Relaxed surfaces of ScHfN2 (R-3m)

Miller indices refer to the conventional cell with roughly a = 3.2 Å, c = 15.6 Å. A slab's termination, or an adsorbate's site, needn't be the most stable one. Unless it was free, the lattice is the bulk crystal's, which may come from another functional.

A (10-14) slab (7 Hf, 14 N and 7 Sc atoms), relaxed in r2SCAN:
28
Lattice="3.1881 0 0 0 6.3798 0 0 0 28.5595" pbc="T T F"
N 0 3.247 7.499
N 0 6.349 7.519
Sc 1.594 1.612 7.588
Hf 1.594 4.784 7.627
N 1.594 1.596 9.75
N 1.594 4.805 9.716
Hf 0 0.036 9.795
Sc 0 3.173 9.802
N 0 0.013 12.039
Hf 1.594 1.591 12.004
Sc 1.594 4.796 12.011
N 0 3.18 12.06
Sc 0 0 14.28
N 1.594 1.621 14.266
Hf 0 3.19 14.28
N 1.594 4.759 14.293
Sc 1.594 1.584 16.548
N 0 3.199 16.499
N 0 6.367 16.521
Hf 1.594 4.789 16.555
N 1.594 1.575 18.843
Sc 0 3.207 18.758
N 1.594 4.784 18.81
Hf 0 6.344 18.764
Hf 1.594 1.596 20.933
N 0 0.03 21.041
Sc 1.594 4.768 20.972
N 0 3.133 21.06
